Relaxed point defects in Al2Zn3Te6 (C2)

Each is one defect in a periodic cell, named by the atoms that it adds and removes. Nearby atoms may have rearranged, and its site needn't be the most stable one. Unless it was free, the lattice is the bulk crystal's, which may come from another functional.

One Te vacancy (Al10Te29Zn15, charge +2), relaxed in r2SCAN+rVV10:
54
Lattice="-6.7614 8.9905 0.0427 4.0052 8.9905 7.9924 9.5175 2.9968 -8.0778" pbc="T T T"
Al 6.799 5.94 -6.769
Te 8.882 4.477 -6.23
Zn 4.087 8.934 -5.489
Te 6.165 7.473 -4.683
Te -0.729 10.462 -4.636
Zn 1.518 11.718 -4.484
Zn 1.336 6.17 -4.039
Zn 8.144 9.242 -4.017
Te 3.307 4.399 -3.384
Te 10.185 7.507 -3.421
Te 3.459 10.446 -3.35
Zn 4.882 6.289 -2.77
Zn 5.56 11.957 -2.721
Zn -1.304 8.916 -2.513
Te 7.413 16.383 -1.93
Te 0.659 7.368 -1.825
Te 7.416 10.38 -1.828
Al 9.446 11.956 -1.39
Al 2.656 2.902 -1.264
Al 2.632 8.962 -1.287
Al 3.297 15.314 -1.094
Te 11.594 10.606 -0.668
Te -1.925 4.59 -0.581
Te 4.829 7.637 -0.602
Te -1.908 10.597 -0.592
Te 4.926 13.447 -0.615
Te 8.665 13.604 0.53
Te 1.898 4.604 0.603
Te -4.845 7.588 0.638
Te 1.862 10.662 0.561
Te 1.896 16.579 0.626
Al 4.049 5.942 1.306
Al -2.673 8.918 1.305
Al 4.069 17.965 1.296
Al 4.045 11.893 1.354
Te -0.642 13.417 1.748
Te -0.653 7.371 1.845
Te 6.091 10.361 1.826
Te 6.089 16.399 1.789
Zn 8.028 11.981 2.469
Zn 1.249 9.002 2.561
Zn -5.382 11.956 2.631
Zn 1.264 14.929 2.646
Te 3.342 7.541 3.3
Te -3.341 10.492 3.341
Te 3.343 13.479 3.348
Zn 5.384 9.15 4.017
Zn -1.327 12.198 3.96
Te 0.646 10.505 4.656
Te 0.633 16.47 4.692
Zn 2.726 11.947 5.436
Zn -3.987 15.026 5.435
Te 4.643 10.36 6.188
Al -0.08 14.913 6.721

One Te vacancy (Al10Te29Zn15, charge -2), relaxed in r2SCAN+rVV10:
54
Lattice="-6.7614 8.9905 0.0427 4.0052 8.9905 7.9924 9.5175 2.9968 -8.0778" pbc="T T T"
Al 6.848 5.978 -6.646
Te 8.703 4.45 -5.681
Zn 4.016 9.076 -5.343
Te 6.052 7.545 -4.674
Te -0.579 10.513 -4.705
Te 6.101 13.461 -4.707
Zn 1.336 6.16 -4.072
Zn 8.164 9.106 -4.085
Te 3.27 4.41 -3.484
Te 10.268 7.57 -3.392
Te 3.287 10.609 -3.331
Zn 1.093 13.658 -2.99
Zn 5.634 5.446 -2.726
Zn -1.255 8.973 -2.72
Zn 5.462 11.87 -2.59
Te 0.659 7.398 -1.879
Te 7.481 10.368 -1.899
Te 7.432 16.425 -1.933
Al 2.775 14.632 -1.488
Al 2.654 2.93 -1.395
Al 2.775 8.889 -1.429
Al 9.47 11.95 -1.366
Te 4.852 7.392 -0.822
Te -1.932 10.584 -0.688
Te -1.911 4.544 -0.589
Te 11.616 10.621 -0.63
Te 5.041 13.547 -0.58
Te 1.985 16.405 0.444
Te 1.947 10.595 0.476
Te 1.907 4.547 0.564
Te -4.824 7.607 0.628
Te 8.733 13.574 0.582
Al 4.061 5.94 1.19
Al 4.12 11.889 1.229
Al -2.681 8.978 1.287
Al 3.996 17.901 1.288
Te 6.093 10.27 1.745
Te -0.659 7.425 1.823
Te -0.678 13.372 1.767
Te 6.115 16.455 1.802
Zn 1.291 9.016 2.507
Zn 8.057 11.825 2.494
Zn 1.273 14.944 2.497
Zn 1.264 3.007 2.612
Te 3.362 7.516 3.246
Te 3.33 13.444 3.263
Zn 5.393 9.14 3.975
Zn -1.399 12.148 3.963
Te 0.643 10.49 4.635
Te 0.658 16.435 4.638
Zn 2.727 11.958 5.374
Zn -4.012 15.065 5.446
Te 4.62 10.352 6.174
Al -0.038 14.927 6.72

One Te vacancy (Al10Te29Zn15, charge +1, atomic moments summing to 0.3 μB), relaxed in r2SCAN+rVV10:
54
Lattice="-6.7614 8.9905 0.0427 4.0052 8.9905 7.9924 9.5175 2.9968 -8.0778" pbc="T T T"
Al 6.805 5.935 -6.767
Te 8.892 4.481 -6.214
Zn 4.089 8.953 -5.455
Te 6.18 7.481 -4.688
Te -0.683 10.437 -4.66
Zn 1.511 11.785 -4.394
Zn 1.343 6.171 -4.039
Zn 8.226 9.195 -4.022
Te 3.34 4.408 -3.385
Te 10.186 7.492 -3.357
Te 3.478 10.478 -3.331
Zn 4.955 6.273 -2.755
Zn 5.552 12.019 -2.606
Zn 5.495 17.997 -2.627
Zn -1.301 8.932 -2.531
Te 7.435 10.392 -1.861
Te 7.423 16.398 -1.918
Te 0.67 7.387 -1.83
Al 9.467 11.941 -1.381
Al 2.673 2.914 -1.267
Al 2.653 8.972 -1.292
Al 2.623 14.827 -1.339
Te 11.615 10.603 -0.656
Te -1.917 4.594 -0.576
Te 4.846 7.638 -0.598
Te -1.899 10.601 -0.588
Te 4.855 13.594 -0.621
Te 8.669 13.594 0.534
Te 1.92 4.605 0.61
Te 1.892 10.684 0.55
Te 1.918 16.54 0.586
Te -4.83 7.592 0.652
Al 4.066 17.893 1.246
Al 4.068 5.948 1.314
Al -2.67 8.942 1.333
Al 4.094 11.947 1.288
Te 6.104 10.381 1.813
Te -0.633 13.419 1.771
Te 6.127 16.398 1.803
Te -0.638 7.41 1.853
Zn 1.287 9.03 2.549
Zn 8.063 11.957 2.478
Zn 1.349 3.027 2.645
Zn 1.291 14.967 2.6
Te 3.35 7.536 3.314
Te 3.355 13.478 3.338
Te -3.367 10.5 3.368
Zn 5.399 9.159 3.997
Zn -1.342 12.192 3.971
Te 0.652 10.505 4.661
Te 0.643 16.47 4.685
Zn 2.731 11.959 5.428
Te 4.656 10.373 6.179
Al -0.069 14.926 6.721

One Te vacancy (Al10Te29Zn15, charge -1, atomic moments summing to 0.5 μB), relaxed in r2SCAN+rVV10:
54
Lattice="-6.7614 8.9905 0.0427 4.0052 8.9905 7.9924 9.5175 2.9968 -8.0778" pbc="T T T"
Al 6.819 5.96 -6.709
Te 8.686 4.426 -5.738
Zn 3.968 9.052 -5.352
Te 6.073 7.544 -4.705
Te -0.562 10.495 -4.685
Te 6.105 13.451 -4.723
Zn 1.4 6.152 -4.056
Zn 8.171 9.138 -4.071
Te 3.39 4.422 -3.432
Te 10.245 7.55 -3.396
Te 3.28 10.588 -3.349
Zn 1.062 13.763 -3.149
Zn 5.583 5.747 -2.683
Zn -1.246 8.939 -2.711
Zn 5.451 11.867 -2.639
Te 0.681 7.371 -1.872
Te 7.455 10.376 -1.892
Te 7.432 16.387 -1.933
Al 2.666 14.767 -1.451
Al 2.69 2.906 -1.373
Al 2.762 8.897 -1.43
Al 9.471 11.934 -1.379
Te 4.881 7.455 -0.736
Te -1.911 10.547 -0.676
Te 4.89 13.546 -0.656
Te -1.909 4.545 -0.604
Te 11.616 10.599 -0.641
Te 1.943 10.57 0.491
Te 1.935 16.456 0.504
Te 1.923 4.531 0.569
Te -4.824 7.569 0.637
Te 8.696 13.557 0.557
Al 4.079 5.904 1.23
Al 4.097 11.895 1.234
Al -2.679 8.944 1.29
Al 4.023 17.897 1.297
Te -0.653 7.397 1.82
Te 6.1 10.327 1.77
Te -0.646 13.349 1.763
Te 6.117 16.403 1.775
Zn 1.287 8.991 2.519
Zn 8.099 11.836 2.513
Zn 1.29 14.92 2.54
Zn 1.267 2.979 2.603
Te 3.369 7.501 3.256
Te 3.377 13.448 3.281
Zn 5.398 9.14 3.977
Zn -1.389 12.133 3.958
Te 0.652 10.481 4.634
Te 0.653 16.43 4.642
Zn 2.738 11.948 5.372
Zn -3.991 15.037 5.45
Te 4.64 10.356 6.178
Al -0.05 14.91 6.708

One Zn vacancy (Al10Te30Zn14, charge -2), relaxed in r2SCAN+rVV10:
54
Lattice="-6.7614 8.9905 0.0427 4.0052 8.9905 7.9924 9.5175 2.9968 -8.0778" pbc="T T T"
Al 6.83 5.939 -6.715
Te 8.872 4.426 -6.199
Zn 3.961 9.019 -5.368
Te 6.111 7.535 -4.723
Te -0.625 10.497 -4.674
Te 6.088 13.366 -4.593
Zn 1.353 6.166 -4.04
Zn 8.164 9.233 -3.988
Zn 1.489 12.091 -3.975
Te 3.4 4.505 -3.38
Te 10.158 7.48 -3.407
Te 3.543 10.566 -3.31
Zn 5.505 5.991 -2.662
Zn -1.289 8.965 -2.61
Zn 5.465 17.934 -2.626
Te 0.653 7.401 -1.852
Te 7.347 10.531 -1.95
Te 0.658 13.411 -1.858
Te 7.429 16.374 -1.912
Al 2.681 8.997 -1.415
Al 9.418 11.854 -1.394
Al 2.693 2.96 -1.334
Al 2.728 14.912 -1.284
Te 4.808 7.59 -0.664
Te 11.627 10.578 -0.679
Te 4.81 13.516 -0.734
Te -1.936 4.581 -0.59
Te -1.934 10.575 -0.613
Te 8.715 13.557 0.546
Te 1.92 4.572 0.61
Te 1.926 10.567 0.598
Te 1.881 16.622 0.573
Te -4.822 7.58 0.654
Al 4.063 12.01 1.205
Al 4.07 5.95 1.26
Al 4.06 17.923 1.27
Al -2.699 8.997 1.388
Te -0.668 7.406 1.831
Te 6.072 10.426 1.791
Te -0.665 13.406 1.845
Te 6.097 16.382 1.781
Zn 8.047 11.96 2.531
Zn 1.271 8.969 2.585
Zn 1.293 14.985 2.558
Zn -5.363 11.905 2.671
Te 3.355 7.486 3.319
Te 3.336 13.479 3.324
Zn 5.37 9.184 3.96
Zn -1.466 12.075 3.959
Te 0.643 10.482 4.673
Te 0.627 16.485 4.666
Zn 2.7 11.958 5.405
Te 4.662 10.405 6.156
Al -0.085 14.933 6.718

One Zn vacancy (Al10Te30Zn14, charge -1, atomic moments summing to 0.6 μB), relaxed in r2SCAN+rVV10:
54
Lattice="-6.7614 8.9905 0.0427 4.0052 8.9905 7.9924 9.5175 2.9968 -8.0778" pbc="T T T"
Al 6.849 5.942 -6.726
Te 8.877 4.406 -6.207
Zn 3.956 9.018 -5.369
Zn 4.146 14.867 -5.384
Te 6.096 7.515 -4.725
Te -0.622 10.487 -4.649
Te 6.136 13.35 -4.568
Zn 1.352 6.16 -4.036
Zn 8.163 9.136 -3.995
Zn 1.486 12.087 -3.973
Te 3.386 4.499 -3.368
Te 10.166 7.469 -3.395
Te 3.537 10.564 -3.305
Zn 5.487 5.98 -2.655
Zn -1.289 8.951 -2.584
Zn 5.474 17.937 -2.626
Te 7.308 10.645 -2.067
Te 0.648 13.405 -1.853
Te 7.428 16.376 -1.897
Te 0.651 7.378 -1.831
Al 2.672 8.985 -1.416
Al 9.455 11.911 -1.378
Al 2.695 2.941 -1.326
Al 2.704 14.914 -1.274
Te 4.809 7.594 -0.667
Te 11.609 10.571 -0.675
Te 4.802 13.55 -0.728
Te -1.926 4.596 -0.59
Te -1.926 10.571 -0.59
Te 1.86 16.667 0.545
Te 1.932 4.541 0.636
Te 1.921 10.571 0.584
Te 8.714 13.566 0.566
Te -4.833 7.579 0.655
Al 4.052 12.018 1.195
Al 4.072 5.946 1.258
Al 4.058 17.92 1.288
Al -2.698 8.965 1.381
Te 6.077 10.451 1.764
Te -0.661 13.403 1.835
Te 6.097 16.377 1.78
Te -0.662 7.393 1.864
Zn 1.274 15.003 2.545
Zn 1.287 8.971 2.573
Zn 8.057 11.956 2.554
Te 3.36 7.485 3.314
Te 3.327 13.502 3.307
Zn 5.382 9.17 3.932
Zn -1.443 12.095 3.974
Te 0.65 10.493 4.66
Te 0.629 16.487 4.659
Zn 2.704 11.983 5.398
Te 4.659 10.408 6.12
Al -0.081 14.937 6.716

One Al vacancy (Al9Te30Zn15, charge -3), relaxed in r2SCAN+rVV10:
54
Lattice="-6.7614 8.9905 0.0427 4.0052 8.9905 7.9924 9.5175 2.9968 -8.0778" pbc="T T T"
Te 4.683 10.562 -7.401
Al 6.826 5.912 -6.729
Te 8.877 4.416 -6.212
Zn 10.769 6.075 -5.406
Zn 4.028 8.943 -5.385
Te 6.13 7.479 -4.711
Te -0.601 10.535 -4.677
Te 6.089 13.489 -4.69
Zn 1.332 6.157 -4.059
Zn 8.311 9.058 -4.075
Zn 1.348 12.277 -3.901
Te 3.361 4.503 -3.419
Te 3.422 10.521 -3.356
Te 10.105 7.359 -3.279
Zn 5.326 17.89 -2.686
Zn 5.563 5.835 -2.645
Zn -1.273 9.023 -2.619
Zn 5.504 12.011 -2.471
Te 7.459 10.365 -1.952
Te 0.651 7.423 -1.869
Te 7.391 16.422 -1.891
Te 0.717 13.443 -1.778
Al 2.707 2.977 -1.353
Al 9.45 11.904 -1.366
Al 2.697 8.958 -1.345
Te 4.826 7.557 -0.699
Te 11.594 10.562 -0.681
Te 4.727 13.617 -0.651
Te -1.943 4.56 -0.601
Te -1.917 10.604 -0.588
Te 8.668 13.571 0.545
Te 1.954 16.544 0.548
Te 1.942 4.594 0.588
Te 1.962 10.589 0.596
Al 4.17 11.979 1.191
Al 4.092 5.963 1.261
Al -2.7 8.972 1.344
Al 3.947 17.895 1.281
Te -0.661 7.433 1.83
Te 6.111 10.337 1.793
Te 6.075 16.428 1.798
Te -0.639 13.438 1.873
Zn 8.04 11.916 2.532
Zn 1.342 15.066 2.515
Zn 1.313 8.98 2.557
Te 3.363 7.481 3.328
Te 3.343 13.467 3.294
Zn 5.401 9.141 3.973
Zn -1.406 12.167 4.011
Te 0.64 10.483 4.667
Te 0.661 16.478 4.706
Zn 2.736 11.967 5.37
Te 4.681 10.401 6.152
Al -0.084 14.934 6.721

One Al vacancy (Al9Te30Zn15, charge -2, atomic moments summing to 0.6 μB), relaxed in r2SCAN+rVV10:
54
Lattice="-6.7614 8.9905 0.0427 4.0052 8.9905 7.9924 9.5175 2.9968 -8.0778" pbc="T T T"
Al 6.822 5.918 -6.739
Te 8.877 4.42 -6.219
Zn 10.756 6.101 -5.422
Zn 4.034 8.91 -5.43
Te 6.146 7.479 -4.707
Te -0.583 10.526 -4.656
Te 6.071 13.509 -4.691
Zn 8.276 9.116 -4.071
Zn 1.379 6.15 -4.041
Zn 1.409 12.213 -3.95
Te 3.444 4.503 -3.393
Te 3.438 10.467 -3.379
Te 10.085 7.414 -3.308
Zn 5.342 17.896 -2.681
Zn 5.631 5.877 -2.624
Zn -1.276 9 -2.604
Zn 5.476 12.026 -2.496
Te 0.659 7.405 -1.864
Te 7.431 10.403 -1.928
Te 7.387 16.409 -1.892
Te 0.796 13.377 -1.758
Al 9.459 11.908 -1.366
Al 2.709 2.977 -1.349
Al 2.711 8.928 -1.344
Te 4.86 7.56 -0.675
Te 11.601 10.561 -0.681
Te 4.435 13.616 -0.744
Te -1.944 4.566 -0.598
Te -1.915 10.603 -0.59
Te 8.666 13.566 0.541
Te 1.947 4.604 0.58
Te 1.957 10.542 0.609
Te 1.906 16.614 0.587
Te -4.833 7.578 0.675
Al 4.121 11.974 1.216
Al 4.1 5.955 1.273
Al 3.981 17.889 1.276
Al -2.7 8.979 1.361
Te -0.674 7.426 1.817
Te 6.112 10.387 1.782
Te 6.076 16.376 1.772
Te -0.624 13.434 1.878
Zn 8.075 11.925 2.537
Zn 1.348 15.065 2.531
Zn 1.288 8.952 2.589
Te 3.365 7.484 3.324
Te 3.36 13.482 3.311
Zn 5.398 9.152 3.961
Zn -1.405 12.162 4.013
Te 0.638 10.486 4.67
Te 0.65 16.48 4.706
Zn 2.73 11.968 5.377
Te 4.686 10.41 6.144
Al -0.092 14.933 6.726

One interstitial Te atom (Al10Te31Zn15, charge -2), loosely relaxed in r2SCAN+rVV10:
56
Lattice="-6.7614 8.9905 0.0427 4.0052 8.9905 7.9924 9.5175 2.9968 -8.0778" pbc="T T T"
Al 6.868 5.935 -6.71
Te 8.799 4.295 -6.098
Zn 4.06 9.066 -5.391
Te -0.658 10.572 -4.918
Zn 3.971 14.561 -4.901
Te 6.153 7.523 -4.722
Zn 8.114 9.291 -4.111
Te 6.118 13.172 -4.105
Zn 1.428 11.965 -3.895
Te 3.471 4.594 -3.453
Te 10.158 7.542 -3.367
Te 3.316 10.23 -3.152
Zn -1.474 8.975 -3.076
Zn 5.585 6.012 -2.611
Te 0.384 7.429 -2.314
Zn 5.365 11.593 -2.226
Te 7.472 16.452 -1.869
Te 0.699 13.363 -1.804
Te 7.581 10.272 -1.739
Al 2.803 3.021 -1.415
Al 9.5 11.972 -1.406
Al 2.714 14.915 -1.299
Te -1.785 10.47 -1.054
Al 2.564 8.256 -1.038
Te 11.662 10.609 -0.776
Te 5.176 7.747 -0.692
Te -1.845 4.6 -0.527
Te 4.796 13.497 -0.481
Te 1.974 5.838 0.109
Te 1.901 10.373 0.513
Te 8.7 13.661 0.459
Te -4.804 7.668 0.679
Te 1.994 16.484 0.682
Al 4.271 6.084 1.191
Te -3.942 11.857 1.193
Al 4.133 17.942 1.167
Al -2.853 9.424 1.288
Al 3.976 11.77 1.302
Te 6.182 16.445 1.692
Te -0.873 7.662 1.819
Te 6.121 10.403 1.851
Te -0.684 13.274 1.862
Zn 8.027 12.086 2.444
Zn 1.246 8.932 2.59
Zn 1.271 14.797 2.601
Te 3.388 7.534 3.286
Te 3.359 13.359 3.314
Zn 5.395 15.081 3.756
Zn 5.318 9.186 4.019
Zn -1.464 12.072 4.085
Te 0.507 16.376 4.594
Te 0.687 10.519 4.659
Zn -3.958 14.98 5.366
Zn 2.75 11.969 5.469
Te 4.729 10.463 6.169
Al -0.008 14.984 6.8

One interstitial Te atom (Al10Te31Zn15, charge -1, atomic moments summing to 0.5 μB), relaxed in r2SCAN+rVV10:
56
Lattice="-6.7614 8.9905 0.0427 4.0052 8.9905 7.9924 9.5175 2.9968 -8.0778" pbc="T T T"
Al 6.84 5.938 -6.724
Te 8.778 4.306 -6.138
Zn 4.089 9.044 -5.459
Te -0.648 10.474 -4.845
Zn 3.943 14.492 -4.837
Te 6.145 7.529 -4.729
Zn 1.473 6.124 -4.141
Zn 8.126 9.268 -4.118
Te 6.196 13.176 -4.12
Zn 1.302 12.077 -3.937
Te 3.483 4.492 -3.518
Te 10.141 7.512 -3.359
Te 3.404 10.482 -3.318
Zn -1.376 8.928 -2.887
Zn 5.504 5.992 -2.671
Zn 5.482 11.666 -2.167
Te 0.642 7.491 -2.088
Te 7.45 16.431 -1.862
Te 0.646 13.4 -1.798
Te 7.583 10.212 -1.735
Al 2.753 3.028 -1.382
Al 9.504 11.933 -1.414
Al 2.711 8.899 -1.343
Al 2.686 14.925 -1.287
Te -1.79 10.516 -0.959
Te 11.668 10.591 -0.763
Te 4.965 7.688 -0.719
Te -1.907 4.586 -0.555
Te 4.803 13.548 -0.476
Te 1.778 5.336 -0.012
Te 8.703 13.614 0.452
Te 1.905 10.534 0.583
Te -4.799 7.68 0.659
Te 1.974 16.495 0.689
Al 4.055 5.972 1.111
Al 4.135 17.919 1.173
Al -2.77 9.326 1.316
Te -3.953 11.861 1.309
Al 4.018 11.879 1.377
Te 6.185 16.436 1.733
Te -0.797 7.573 1.794
Te 6.09 10.374 1.809
Te -0.715 13.353 1.847
Zn 8.064 11.979 2.399
Zn 1.263 8.924 2.572
Zn 1.271 14.83 2.614
Te 3.354 7.459 3.235
Te 3.378 13.446 3.403
Zn 5.339 9.137 3.98
Zn -1.422 12.118 4.068
Te 0.681 10.495 4.642
Te 0.572 16.398 4.629
Zn -3.987 14.955 5.377
Zn 2.741 11.93 5.475
Te 4.727 10.416 6.152
Al -0.049 14.979 6.781

One interstitial Zn atom (Al10Te30Zn16, charge +2), relaxed in r2SCAN+rVV10:
56
Lattice="-6.7614 8.9905 0.0427 4.0052 8.9905 7.9924 9.5175 2.9968 -8.0778" pbc="T T T"
Al 6.852 5.901 -6.638
Te 8.901 4.386 -6.217
Zn 4.055 8.971 -5.41
Zn 4.027 14.908 -5.309
Te 6.137 7.506 -4.672
Te -0.606 10.524 -4.657
Te 6.161 13.501 -4.661
Zn 1.442 6.077 -4.105
Zn 1.414 12.179 -3.975
Zn 8.156 9.069 -3.926
Te 3.454 4.509 -3.364
Te 10.211 7.499 -3.349
Te 3.437 10.508 -3.343
Zn 5.53 5.97 -2.593
Zn -1.363 9.056 -2.605
Zn 5.515 11.969 -2.584
Zn 5.516 17.979 -2.572
Te 0.722 7.534 -2.002
Te 7.454 10.412 -1.83
Te 0.688 13.393 -1.8
Te 7.45 16.397 -1.842
Al 2.713 2.93 -1.394
Al 2.793 9.01 -1.265
Al 9.49 11.952 -1.335
Al 2.716 14.931 -1.275
Te -2.001 4.514 -0.621
Te 4.897 7.61 -0.62
Te -1.886 10.629 -0.575
Te 11.636 10.607 -0.647
Te 4.889 13.609 -0.619
Zn 0.026 6.063 0.032
Te 1.939 10.629 0.612
Te 8.708 13.62 0.566
Te 1.946 16.608 0.608
Te 2.06 4.505 0.69
Te -4.834 7.605 0.678
Al 4.171 6.028 1.334
Al -2.74 9.017 1.318
Al 4.128 11.957 1.281
Al 4.099 17.944 1.304
Te 6.136 10.408 1.819
Te 6.14 16.406 1.792
Te -0.626 13.406 1.861
Te -0.667 7.544 2.052
Zn 8.086 11.977 2.53
Zn 1.436 9.068 2.639
Zn 1.322 14.985 2.57
Te 3.385 13.499 3.32
Te 3.401 7.504 3.374
Zn 5.413 9.198 3.992
Zn -1.341 12.204 4.049
Te 0.674 10.519 4.701
Te 0.663 16.495 4.661
Zn 2.809 11.929 5.336
Te 4.686 10.381 6.199
Al -0.104 15.02 6.704

One interstitial Al atom (Al11Te30Zn15, charge +3), loosely relaxed in r2SCAN+rVV10:
56
Lattice="-6.7614 8.9905 0.0427 4.0052 8.9905 7.9924 9.5175 2.9968 -8.0778" pbc="T T T"
Al 6.748 6.037 -6.801
Te 8.86 4.556 -6.047
Zn 4.011 8.891 -5.292
Te 6.171 7.509 -4.688
Te 6.166 13.506 -4.652
Te -0.623 10.508 -4.64
Zn 8.18 9.231 -4.053
Zn 1.407 6.18 -3.987
Zn 1.396 12.038 -3.88
Te 3.432 4.514 -3.36
Te 10.18 7.531 -3.395
Te 3.459 10.496 -3.317
Zn 5.505 5.979 -2.604
Zn -1.225 8.977 -2.556
Zn 5.522 11.982 -2.569
Te 7.464 10.404 -1.852
Te 7.441 16.373 -1.851
Te 0.689 7.405 -1.819
Te 0.696 13.423 -1.823
Al 9.39 12.062 -1.398
Al 2.815 3.045 -1.26
Al 2.719 8.937 -1.28
Al 2.737 14.946 -1.309
Te 11.524 10.511 -0.732
Te -1.888 4.663 -0.585
Te 4.899 7.62 -0.637
Te -1.857 10.627 -0.589
Te 4.878 13.604 -0.615
Al 0.028 0.071 0.006
Te 1.933 4.65 0.605
Te 1.935 10.619 0.592
Te 8.671 13.603 0.586
Te 1.954 16.621 0.588
Te -4.704 7.52 0.72
Al 4.137 5.972 1.26
Al 4.091 11.947 1.286
Al -2.569 9.076 1.379
Al 4.096 17.868 1.417
Te -0.645 7.416 1.828
Te 6.134 10.414 1.788
Te -0.617 13.412 1.829
Te 6.15 16.363 1.799
Zn 1.3 8.995 2.541
Zn 8.054 11.964 2.576
Zn 1.327 14.976 2.554
Zn -5.278 12.087 2.681
Te 3.365 7.512 3.289
Te 3.396 13.517 3.32
Zn 5.44 9.033 3.847
Zn -1.337 12.219 4.002
Te 0.658 10.509 4.637
Te 0.702 16.508 4.653
Zn -3.938 14.906 5.319
Zn 2.595 12.086 5.369
Te 4.72 10.54 5.972
Al -0.047 14.916 6.588

One interstitial Al atom (Al11Te30Zn15, charge +2, atomic moments summing to 0.4 μB), loosely relaxed in r2SCAN+rVV10:
56
Lattice="-6.7614 8.9905 0.0427 4.0052 8.9905 7.9924 9.5175 2.9968 -8.0778" pbc="T T T"
Al 6.776 6.01 -6.811
Te 8.875 4.515 -6.095
Zn 4.023 8.892 -5.306
Te 6.189 7.517 -4.714
Te 6.152 13.502 -4.659
Te -0.653 10.494 -4.644
Zn 8.195 9.215 -4.055
Zn 1.412 6.182 -3.987
Zn 1.382 12.03 -3.929
Te 3.481 4.571 -3.378
Te 10.192 7.52 -3.396
Te 3.43 10.484 -3.326
Zn 5.558 6.011 -2.624
Zn -1.239 8.973 -2.554
Zn 5.482 11.981 -2.588
Te 7.404 10.393 -1.879
Te 0.683 7.406 -1.818
Te 0.704 13.403 -1.837
Te 7.439 16.408 -1.844
Al 9.341 12.025 -1.405
Al 2.858 3.093 -1.29
Al 2.717 8.935 -1.281
Al 2.732 14.938 -1.315
Te 11.385 10.457 -0.702
Te -1.884 4.661 -0.585
Te 4.899 7.624 -0.631
Te -1.856 10.614 -0.581
Te 4.876 13.606 -0.618
Te 1.949 4.658 0.605
Te 1.949 10.619 0.601
Te 8.672 13.601 0.578
Te 1.897 16.579 0.585
Te -4.618 7.52 0.775
Al 4.134 5.985 1.277
Al 4.098 11.957 1.289
Al -2.52 9.048 1.402
Al 4.023 17.841 1.401
Te 6.133 10.421 1.793
Te 6.121 16.387 1.806
Te -0.569 7.421 1.859
Te -0.648 13.395 1.855
Zn 1.457 3.075 2.609
Zn 1.35 9.01 2.575
Zn 8.049 11.979 2.576
Zn 1.297 14.962 2.559
Te 3.403 7.527 3.326
Te 3.387 13.532 3.313
Zn 5.454 9.083 3.889
Zn -1.356 12.196 4.031
Te 0.661 10.514 4.664
Te 0.69 16.507 4.663
Zn 2.62 12.091 5.371
Zn -3.966 14.938 5.36
Te 4.786 10.646 5.964
Al -0.041 14.941 6.629
Al 4.049 8.985 7.888

Te in place of one Zn atom (Al10Te31Zn14, charge +1, atomic moments summing to 0.6 μB), relaxed in r2SCAN+rVV10:
55
Lattice="-6.7614 8.9905 0.0427 4.0052 8.9905 7.9924 9.5175 2.9968 -8.0778" pbc="T T T"
Te 4.683 10.605 -7.374
Al 6.826 5.954 -6.725
Te 8.863 4.406 -6.233
Zn 4.01 8.836 -5.526
Te 6.116 7.496 -4.677
Te -0.686 10.495 -4.711
Zn 1.351 6.128 -3.985
Zn 8.18 9.119 -4.008
Zn 1.289 12.205 -4.037
Te 3.398 4.497 -3.375
Te 10.206 7.479 -3.388
Te 3.036 10.205 -3.431
Te 5.608 11.672 -3.197
Zn 5.473 5.953 -2.618
Zn -1.276 8.964 -2.634
Zn 5.519 17.965 -2.628
Te 0.589 7.339 -1.806
Te 0.666 13.385 -1.819
Te 7.449 16.407 -1.836
Te 7.592 10.209 -1.676
Al 2.691 2.951 -1.339
Al 9.532 11.958 -1.306
Al 2.683 14.942 -1.306
Al 2.615 8.843 -1.214
Te -1.894 10.594 -0.676
Te 11.673 10.585 -0.661
Te -1.926 4.608 -0.552
Te 4.833 7.579 -0.631
Te 4.85 13.655 -0.551
Te 1.911 4.658 0.538
Te 1.891 10.581 0.622
Te 8.682 13.591 0.567
Te 1.889 16.623 0.585
Al 4.087 5.943 1.299
Al -2.651 8.989 1.269
Al 4.035 11.958 1.312
Al 4.067 17.937 1.264
Te 6.058 10.411 1.808
Te -0.597 13.428 1.814
Te 6.019 16.28 1.76
Te -0.682 7.422 1.916
Zn 1.193 3.091 2.519
Zn 8.004 11.968 2.534
Zn 1.292 8.965 2.617
Zn 1.29 15.008 2.619
Te -3.257 10.85 3.078
Te 3.369 7.491 3.333
Te 3.323 13.48 3.366
Zn 5.366 9.19 3.992
Zn -1.193 12.322 4.074
Te 0.655 10.483 4.702
Te 0.622 16.51 4.688
Zn 2.723 11.972 5.466
Te 4.664 10.396 6.186
Al -0.056 14.978 6.751

Zn in place of one Te atom (Al10Te29Zn16, charge +2), loosely relaxed in r2SCAN+rVV10:
55
Lattice="-6.7614 8.9905 0.0427 4.0052 8.9905 7.9924 9.5175 2.9968 -8.0778" pbc="T T T"
Al 6.785 5.932 -6.812
Te 8.865 4.458 -6.296
Zn 4.082 8.985 -5.495
Te 6.157 7.487 -4.741
Te -0.693 10.44 -4.694
Zn 1.486 11.79 -4.463
Zn 1.345 6.187 -4.06
Zn 8.192 9.161 -4.032
Te 3.337 4.411 -3.412
Te 3.471 10.53 -3.375
Te 10.056 7.352 -3.335
Zn 4.971 6.264 -2.805
Zn -1.287 8.947 -2.567
Zn 5.564 12.038 -2.609
Zn 5.388 17.877 -2.638
Te 7.422 16.385 -1.979
Te 7.425 10.39 -1.881
Te 0.663 7.39 -1.844
Al 2.649 8.981 -1.398
Al 9.462 11.927 -1.397
Al 2.669 2.918 -1.303
Al 2.555 14.732 -1.226
Te 4.839 7.658 -0.656
Te 11.619 10.579 -0.721
Te -1.931 4.606 -0.605
Te -1.874 10.626 -0.616
Te 4.889 13.63 -0.631
Zn 0.859 13.005 -0.479
Te 8.652 13.579 0.504
Te 1.895 4.578 0.595
Te -4.825 7.613 0.607
Te 1.963 10.643 0.574
Te 1.918 16.592 0.574
Al 4.002 5.988 1.229
Al 4.092 17.908 1.219
Al -2.652 8.928 1.307
Al 4.174 11.981 1.281
Te -0.642 7.365 1.827
Te 6.105 10.343 1.795
Te -0.635 13.512 1.812
Te 6.14 16.407 1.781
Zn 8.049 11.947 2.453
Zn 1.301 2.984 2.625
Zn 1.226 8.964 2.612
Zn 1.347 15.066 2.614
Te 3.309 7.477 3.308
Te -3.38 10.488 3.325
Te 3.358 13.498 3.306
Zn 5.353 9.147 3.981
Zn -1.351 12.091 3.971
Te 0.68 10.51 4.655
Te 0.631 16.507 4.687
Zn 2.758 11.992 5.407
Te 4.651 10.375 6.158
Al -0.084 14.926 6.69
